Relaxed structures from a DFT study of Sc on W's site at the 1/2⟨111⟩ edge dislocation in W (Im-3m)

They can include metastable forms and reference structures, such as a clean host or a free molecule. Learned potentials proposed many of the starting structures, and made any amorphous part.

The defect in the dipole's cell (ScW608), relaxed in PBEsol with the first 428 atoms held:
609
Lattice="39.8148 0 0 0.4843 31.2347 -2.5757 0 0 7.7272" pbc="T T T"
W 19.298 15.622 -1.289
W 0.711 15.689 -1.291
W 3.355 15.82 -1.294
W 16.659 15.759 -1.286
W 6.01 15.929 -1.294
W 14.012 15.882 -1.284
W 8.679 15.984 -1.291
W 11.351 15.967 -1.287
W 0.592 20.234 -1.29
W 3.272 20.339 -1.292
W 16.762 20.297 -1.286
W 5.967 20.417 -1.292
W 11.377 20.444 -1.288
W 14.076 20.389 -1.286
W 8.672 20.455 -1.29
W 0.388 24.712 -1.285
W 3.152 24.807 -1.289
W 16.925 24.777 -1.291
W 5.909 24.88 -1.291
W 8.663 24.918 -1.29
W 11.415 24.911 -1.289
W 14.168 24.861 -1.289
W 37.164 28.962 -1.287
W 40.011 29.091 -1.287
W 3.028 29.21 -1.289
W 17.08 29.177 -1.29
W 5.849 29.31 -1.29
W 14.257 29.289 -1.29
W 8.653 29.368 -1.291
W 11.45 29.361 -1.29
W 5.374 9.097 -0.057
W 7.901 9.272 -0.063
W 0.574 0.068 -0.001
W 17.627 0.074 -0.002
W 3.426 0.197 -0.001
W 14.772 0.211 -0.003
W 6.273 0.311 -0.003
W 11.928 0.324 0
W 9.102 0.365 -0.002
W 26.237 4.12 -0.001
W 29.012 4.095 0
W 31.789 4.123 0.001
W 23.455 4.192 0
W 34.573 4.195 0
W 20.657 4.295 0.002
W 37.372 4.295 -0.003
W 0.37 4.408 -0.006
W 17.84 4.415 0.005
W 3.21 4.536 -0.01
W 14.991 4.553 0.006
W 6.105 4.687 -0.01
W 12.079 4.715 -0.001
W 9.093 4.819 0
W 23.569 8.638 -0.002
W 26.292 8.576 -0.002
W 29.019 8.553 -0.001
W 31.748 8.574 0.001
W 34.474 8.634 0.002
W 20.855 8.729 0.001
W 37.193 8.722 -0.002
W 18.154 8.838 0.008
W 39.901 8.827 -0.008
W 2.76 8.949 -0.023
W 15.489 8.968 0.026
W 10.375 9.293 0.041
W 37.052 13.234 0.002
W 21.007 13.252 -0.003
W 18.364 13.384 -0.001
W 39.701 13.363 0
W 2.523 13.502 -0.004
W 15.731 13.528 0.002
W 5.157 13.643 -0.005
W 7.801 13.742 -0.004
W 13.098 13.666 0.002
W 10.452 13.753 0
W 39.592 17.923 -0.003
W 2.43 18.047 -0.005
W 5.097 18.148 -0.005
W 15.82 18.071 0.002
W 7.779 18.21 -0.003
W 10.468 18.217 0
W 13.151 18.166 0.002
W 39.41 22.452 0.003
W 2.308 22.552 -0.002
W 5.031 22.632 -0.004
W 15.933 22.578 -0.001
W 7.758 22.681 -0.003
W 10.486 22.687 -0.001
W 13.212 22.651 0
W 39.164 26.873 0.003
W 2.158 26.983 0
W 16.072 27.02 -0.002
W 4.952 27.076 -0.002
W 7.733 27.134 -0.003
W 10.508 27.145 -0.002
W 13.285 27.104 -0.001
W 21.919 31.124 0
W 36.119 31.087 -0.002
W 38.972 31.217 -0.001
W 12.895 9.13 0.063
W 7.845 6.914 1.249
W 25.276 1.925 1.288
W 28.078 1.872 1.288
W 30.875 1.887 1.288
W 22.458 2.027 1.288
W 33.685 1.962 1.288
W 36.509 2.071 1.286
W 19.623 2.152 1.289
W 39.346 2.193 1.285
W 2.385 2.325 1.284
W 16.77 2.29 1.288
W 13.895 2.44 1.286
W 5.261 2.468 1.286
W 8.141 2.579 1.282
W 11.014 2.568 1.288
W 28.098 6.325 1.287
W 30.85 6.332 1.288
W 22.591 6.436 1.289
W 25.346 6.362 1.287
W 33.605 6.383 1.288
W 19.829 6.534 1.292
W 36.365 6.465 1.286
W 17.058 6.646 1.3
W 39.13 6.564 1.281
W 2.091 6.674 1.271
W 4.908 6.789 1.259
W 14.248 6.765 1.31
W 11.331 6.902 1.325
W 25.418 10.831 1.284
W 28.12 10.79 1.286
W 30.826 10.796 1.288
W 33.528 10.847 1.29
W 22.728 10.913 1.284
W 36.219 10.936 1.29
W 20.054 11.022 1.287
W 38.894 11.047 1.287
W 17.401 11.149 1.293
W 1.731 11.175 1.279
W 4.355 11.326 1.27
W 14.775 11.3 1.302
W 6.958 11.479 1.267
W 9.565 11.543 1.288
W 12.173 11.461 1.306
W 38.766 15.598 1.287
W 1.592 15.734 1.284
W 17.539 15.714 1.289
W 14.896 15.844 1.292
W 4.239 15.86 1.281
W 12.24 15.945 1.29
W 6.899 15.955 1.283
W 9.57 15.986 1.287
W 1.483 20.271 1.284
W 4.169 20.369 1.283
W 6.868 20.435 1.285
W 12.278 20.431 1.289
W 14.973 20.361 1.29
W 9.574 20.457 1.287
W 1.309 24.746 1.289
W 4.072 24.835 1.286
W 15.086 24.836 1.286
W 6.828 24.898 1.285
W 9.58 24.921 1.286
W 12.332 24.899 1.287
W 38.115 29.006 1.289
W 1.141 29.131 1.288
W 18.025 29.135 1.285
W 3.97 29.246 1.286
W 6.786 29.336 1.285
W 12.383 29.343 1.285
W 15.196 29.255 1.286
W 9.586 29.374 1.285
W 3.644 8.994 2.544
W 6.228 9.16 2.504
W 8.746 9.3 2.54
W 18.579 0.028 2.575
W 1.525 0.112 2.575
W 4.377 0.238 2.574
W 15.724 0.166 2.573
W 7.218 0.338 2.571
W 12.874 0.291 2.574
W 10.042 0.362 2.574
W 27.163 4.106 2.575
W 29.937 4.099 2.576
W 32.716 4.143 2.576
W 24.384 4.164 2.575
W 35.505 4.226 2.575
W 21.591 4.258 2.577
W 38.308 4.331 2.572
W 1.313 4.449 2.568
W 18.781 4.373 2.579
W 15.946 4.505 2.583
W 4.167 4.583 2.566
W 7.089 4.737 2.574
W 13.058 4.661 2.581
W 10.076 4.81 2.566
W 24.476 8.614 2.573
W 27.2 8.563 2.574
W 29.928 8.555 2.576
W 32.656 8.59 2.577
W 21.758 8.696 2.575
W 35.381 8.661 2.577
W 19.052 8.8 2.581
W 38.098 8.755 2.572
W 0.982 8.865 2.564
W 16.375 8.921 2.593
W 13.754 9.07 2.625
W 11.222 9.255 2.642
W 35.28 13.158 2.579
W 19.244 13.339 2.574
W 37.936 13.276 2.577
W 0.766 13.408 2.574
W 16.608 13.479 2.577
W 3.401 13.55 2.571
W 13.976 13.623 2.578
W 6.037 13.683 2.571
W 11.336 13.732 2.577
W 8.685 13.758 2.573
W 0.66 17.966 2.572
W 16.705 18.033 2.577
W 3.317 18.084 2.57
W 14.043 18.138 2.578
W 5.99 18.174 2.571
W 8.675 18.219 2.573
W 11.364 18.205 2.576
W 0.498 22.487 2.577
W 16.838 22.548 2.574
W 3.215 22.581 2.572
W 14.12 22.63 2.576
W 5.939 22.653 2.572
W 8.667 22.688 2.573
W 11.395 22.68 2.575
W 40.102 26.911 2.577
W 3.09 27.016 2.574
W 17.005 26.986 2.572
W 5.88 27.1 2.573
W 8.658 27.144 2.573
W 11.433 27.137 2.574
W 14.212 27.08 2.574
W 37.07 31.13 2.574
W 20.015 31.216 2.575
W 3.022 6.712 3.841
W 5.87 6.835 3.829
W 5.223 11.382 3.842
W 7.826 11.514 3.846
W 26.212 1.9 3.864
W 29.01 1.869 3.864
W 31.81 1.906 3.864
W 23.399 1.989 3.863
W 34.625 1.996 3.863
W 20.57 2.109 3.864
W 37.454 2.111 3.861
W 0.48 2.236 3.86
W 17.724 2.243 3.864
W 3.342 2.372 3.86
W 14.856 2.39 3.862
W 6.223 2.512 3.862
W 11.973 2.532 3.86
W 9.099 2.584 3.859
W 26.263 6.345 3.862
W 29.015 6.322 3.863
W 31.768 6.345 3.864
W 23.51 6.408 3.863
W 34.524 6.407 3.863
W 20.75 6.499 3.866
W 37.286 6.497 3.86
W 0.238 6.599 3.854
W 17.984 6.607 3.872
W 15.193 6.724 3.884
W 8.96 6.919 3.85
W 12.319 6.864 3.899
W 26.318 10.813 3.861
W 29.022 10.786 3.862
W 31.728 10.808 3.864
W 23.624 10.882 3.859
W 34.427 10.874 3.866
W 20.943 10.983 3.861
W 37.113 10.971 3.865
W 18.283 11.105 3.866
W 39.78 11.088 3.86
W 2.609 11.222 3.852
W 15.648 11.246 3.874
W 13.041 11.413 3.883
W 10.437 11.53 3.874
W 39.646 15.643 3.862
W 18.419 15.668 3.863
W 2.473 15.778 3.858
W 15.778 15.802 3.867
W 5.124 15.897 3.857
W 13.127 15.916 3.867
W 7.788 15.974 3.86
W 10.46 15.981 3.864
W 39.518 20.195 3.863
W 2.377 20.306 3.859
W 15.868 20.331 3.865
W 5.068 20.395 3.859
W 7.77 20.447 3.861
W 13.178 20.412 3.865
W 10.476 20.453 3.863
W 39.28 24.678 3.868
W 2.231 24.778 3.863
W 16.005 24.808 3.861
W 4.99 24.859 3.861
W 7.746 24.911 3.861
W 10.498 24.919 3.862
W 13.25 24.882 3.862
W 39.063 29.049 3.864
W 18.971 29.092 3.86
W 2.086 29.171 3.863
W 16.137 29.217 3.861
W 4.91 29.28 3.861
W 13.319 29.319 3.861
W 7.72 29.356 3.861
W 10.518 29.371 3.861
W 16.676 0.12 5.149
W 5.325 0.277 5.149
W 13.822 0.253 5.149
W 8.161 0.356 5.148
W 36.438 4.259 5.149
W 39.246 4.369 5.146
W 2.259 4.491 5.142
W 5.133 4.634 5.141
W 11.078 4.768 5.137
W 25.384 8.593 5.149
W 39.001 8.79 5.146
W 1.873 8.905 5.135
W 4.513 9.043 5.108
W 7.064 9.223 5.073
W 20.125 13.295 5.148
W 1.645 13.455 5.149
W 4.278 13.598 5.146
W 6.918 13.717 5.147
W 38.711 17.879 5.149
W 1.544 18.008 5.147
W 4.206 18.118 5.146
W 6.884 18.195 5.147
W 4.122 22.608 5.147
W 6.848 22.669 5.148
W 17.939 26.949 5.147
W 6.806 27.119 5.148
W 9.583 27.148 5.149
W 15.141 27.052 5.149
W 39.438 0.025 5.15
W 2.475 0.155 5.151
W 10.984 0.347 5.151
W 25.311 4.14 5.151
W 28.088 4.098 5.151
W 30.863 4.108 5.152
W 22.524 4.224 5.152
W 33.644 4.167 5.151
W 19.72 4.334 5.154
W 16.896 4.459 5.158
W 14.028 4.606 5.156
W 8.095 4.783 5.159
W 28.11 8.556 5.15
W 30.838 8.562 5.152
W 33.565 8.611 5.153
W 22.663 8.666 5.15
W 36.287 8.69 5.151
W 19.952 8.763 5.154
W 17.263 8.878 5.163
W 14.616 9.017 5.187
W 12.057 9.2 5.225
W 9.556 9.3 5.156
W 36.167 13.195 5.154
W 38.819 13.319 5.152
W 17.486 13.431 5.151
W 14.854 13.577 5.154
W 12.218 13.703 5.154
W 9.568 13.762 5.15
W 17.589 17.992 5.153
W 14.932 18.106 5.154
W 9.572 18.221 5.15
W 12.259 18.189 5.153
W 1.403 22.52 5.151
W 15.027 22.606 5.151
W 9.577 22.69 5.15
W 12.304 22.668 5.151
W 38.225 26.834 5.155
W 1.223 26.947 5.152
W 4.022 27.047 5.15
W 12.358 27.123 5.15
W 35.168 31.045 5.15
W 20.968 31.17 5.151
W 38.021 31.173 5.15
W 27.145 1.883 6.44
W 29.943 1.875 6.44
W 32.746 1.932 6.439
W 24.338 1.955 6.439
W 35.567 2.032 6.438
W 21.515 2.067 6.44
W 18.675 2.197 6.44
W 38.399 2.151 6.436
W 1.431 2.28 6.436
W 15.814 2.339 6.439
W 4.301 2.42 6.437
W 12.933 2.49 6.436
W 7.182 2.55 6.436
W 10.057 2.582 6.439
W 27.181 6.332 6.438
W 29.933 6.325 6.439
W 24.428 6.383 6.439
W 32.686 6.362 6.44
W 35.444 6.435 6.438
W 21.671 6.467 6.441
W 38.208 6.53 6.435
W 1.163 6.636 6.426
W 18.907 6.569 6.446
W 3.961 6.749 6.413
W 6.849 6.882 6.393
W 27.219 10.799 6.437
W 29.924 10.788 6.439
W 32.629 10.825 6.441
W 21.835 10.947 6.436
W 24.52 10.855 6.435
W 35.324 10.903 6.442
W 38.005 11.008 6.439
W 0.849 11.131 6.433
W 19.167 11.063 6.44
W 16.523 11.196 6.447
W 3.483 11.273 6.424
W 6.089 11.435 6.417
W 8.694 11.537 6.429
W 37.886 15.553 6.44
W 16.128 6.685 6.456
W 13.293 6.811 6.466
W 10.273 6.922 6.451
W 13.906 11.357 6.457
W 11.304 11.501 6.455
W 27.302 19.742 -1.302
W 29.903 19.711 -1.289
W 32.519 19.787 -1.269
W 24.704 19.896 -1.305
W 35.121 19.962 -1.276
W 22.084 20.052 -1.298
W 37.752 20.109 -1.283
W 19.434 20.182 -1.29
W 25.295 24.438 -1.319
W 28.246 24.383 -1.253
W 34.619 24.487 -1.265
W 22.467 24.557 -1.308
W 37.43 24.606 -1.276
W 19.688 24.673 -1.296
W 28.53 28.666 -1.289
W 31.407 28.687 -1.285
W 25.649 28.768 -1.285
W 34.287 28.814 -1.287
W 22.772 28.909 -1.29
W 19.917 29.048 -1.291
W 31.693 24.349 -1.242
W 26.577 22.058 -0.076
W 29.023 13.022 -0.002
W 31.712 13.045 0.001
W 23.664 13.138 -0.005
W 26.338 13.057 -0.004
W 34.39 13.121 0.003
W 26.387 17.55 -0.01
W 29.036 17.479 -0.001
W 31.681 17.517 0.003
W 34.323 17.634 0.002
W 23.749 17.673 -0.008
W 21.115 17.816 -0.003
W 36.954 17.783 0
W 18.474 17.949 0.001
W 29.086 21.974 -0.012
W 23.997 22.232 -0.03
W 34.099 22.187 0.043
W 36.728 22.335 0.017
W 21.343 22.366 -0.017
W 18.646 22.479 -0.004
W 27.476 26.508 0.007
W 30.474 26.456 -0.001
W 24.551 26.648 -0.011
W 33.444 26.593 0.007
W 36.33 26.747 0.006
W 21.693 26.786 -0.01
W 18.874 26.909 -0.005
W 27.608 30.903 -0.001
W 30.434 30.886 0
W 24.766 30.998 0.001
W 33.268 30.961 0.001
W 31.561 21.996 0.076
W 25.47 15.329 1.281
W 28.135 15.266 1.284
W 30.809 15.263 1.289
W 33.474 15.34 1.292
W 22.82 15.445 1.282
W 36.125 15.461 1.291
W 20.179 15.577 1.286
W 28.173 19.718 1.272
W 30.788 19.715 1.292
W 25.563 19.836 1.27
W 33.388 19.843 1.305
W 22.958 20.003 1.276
W 35.995 20.014 1.298
W 20.318 20.14 1.283
W 38.634 20.153 1.29
W 17.656 20.26 1.288
W 26.244 24.403 1.252
W 29.433 24.357 1.31
W 32.697 24.393 1.322
W 23.397 24.521 1.264
W 35.565 24.528 1.308
W 20.61 24.635 1.277
W 38.355 24.643 1.295
W 17.846 24.743 1.283
W 26.608 28.732 1.294
W 29.487 28.667 1.289
W 32.364 28.723 1.289
W 23.728 28.862 1.286
W 35.246 28.863 1.288
W 20.866 29.002 1.285
W 27.391 22.01 2.466
W 24.86 22.182 2.528
W 27.232 13.039 2.572
W 29.919 13.024 2.575
W 24.554 13.107 2.571
W 32.607 13.065 2.578
W 21.892 13.213 2.571
W 27.262 17.511 2.566
W 29.913 17.485 2.578
W 24.627 17.626 2.567
W 32.563 17.551 2.579
W 35.201 17.683 2.578
W 21.993 17.767 2.571
W 37.833 17.831 2.575
W 19.356 17.906 2.576
W 29.887 21.947 2.584
W 32.397 22.059 2.64
W 34.963 22.241 2.612
W 22.23 22.323 2.559
W 19.549 22.443 2.567
W 37.62 22.376 2.585
W 28.49 26.469 2.592
W 31.478 26.494 2.571
W 25.518 26.6 2.566
W 34.414 26.649 2.582
W 22.64 26.743 2.565
W 37.278 26.791 2.582
W 19.812 26.869 2.57
W 28.552 30.887 2.577
W 31.378 30.903 2.578
W 25.716 30.959 2.576
W 34.217 31 2.576
W 22.866 31.081 2.576
W 29.048 19.689 3.845
W 26.444 19.8 3.847
W 23.83 19.944 3.846
W 27.231 24.369 3.806
W 24.335 24.488 3.834
W 26.357 15.301 3.857
W 29.026 15.257 3.861
W 31.697 15.285 3.865
W 23.701 15.403 3.858
W 34.359 15.377 3.867
W 21.059 15.533 3.86
W 37.006 15.506 3.866
W 31.651 19.75 3.876
W 34.251 19.904 3.881
W 21.203 20.098 3.858
W 36.871 20.063 3.87
W 18.544 20.221 3.863
W 30.68 24.322 3.882
W 33.669 24.442 3.893
W 21.537 24.595 3.851
W 36.501 24.568 3.879
W 18.765 24.709 3.857
W 27.568 28.693 3.866
W 30.447 28.665 3.869
W 24.685 28.815 3.864
W 33.327 28.765 3.865
W 36.205 28.912 3.865
W 21.818 28.956 3.861
W 28.127 13.027 5.149
W 25.445 13.08 5.147
W 22.778 13.175 5.147
W 28.148 17.49 5.147
W 25.502 17.579 5.141
W 22.872 17.721 5.146
Sc 28.262 22.02 5.074
W 25.705 22.122 5.085
W 23.132 22.277 5.125
W 20.444 22.405 5.142
W 17.746 22.514 5.148
W 26.485 26.554 5.142
W 23.594 26.697 5.142
W 20.751 26.828 5.144
W 30.816 13.031 5.152
W 33.499 13.092 5.154
W 30.801 17.492 5.155
W 33.444 17.59 5.154
W 36.078 17.734 5.153
W 20.236 17.861 5.15
W 30.75 21.942 5.196
W 33.229 22.129 5.212
W 35.847 22.29 5.174
W 38.511 22.415 5.158
W 29.484 26.432 5.154
W 32.467 26.539 5.158
W 35.375 26.7 5.16
W 26.663 30.926 5.152
W 29.493 30.88 5.152
W 32.322 30.927 5.153
W 23.818 31.037 5.152
W 27.246 15.28 6.434
W 29.918 15.257 6.439
W 32.587 15.308 6.442
W 24.587 15.367 6.434
W 35.243 15.418 6.443
W 21.939 15.488 6.435
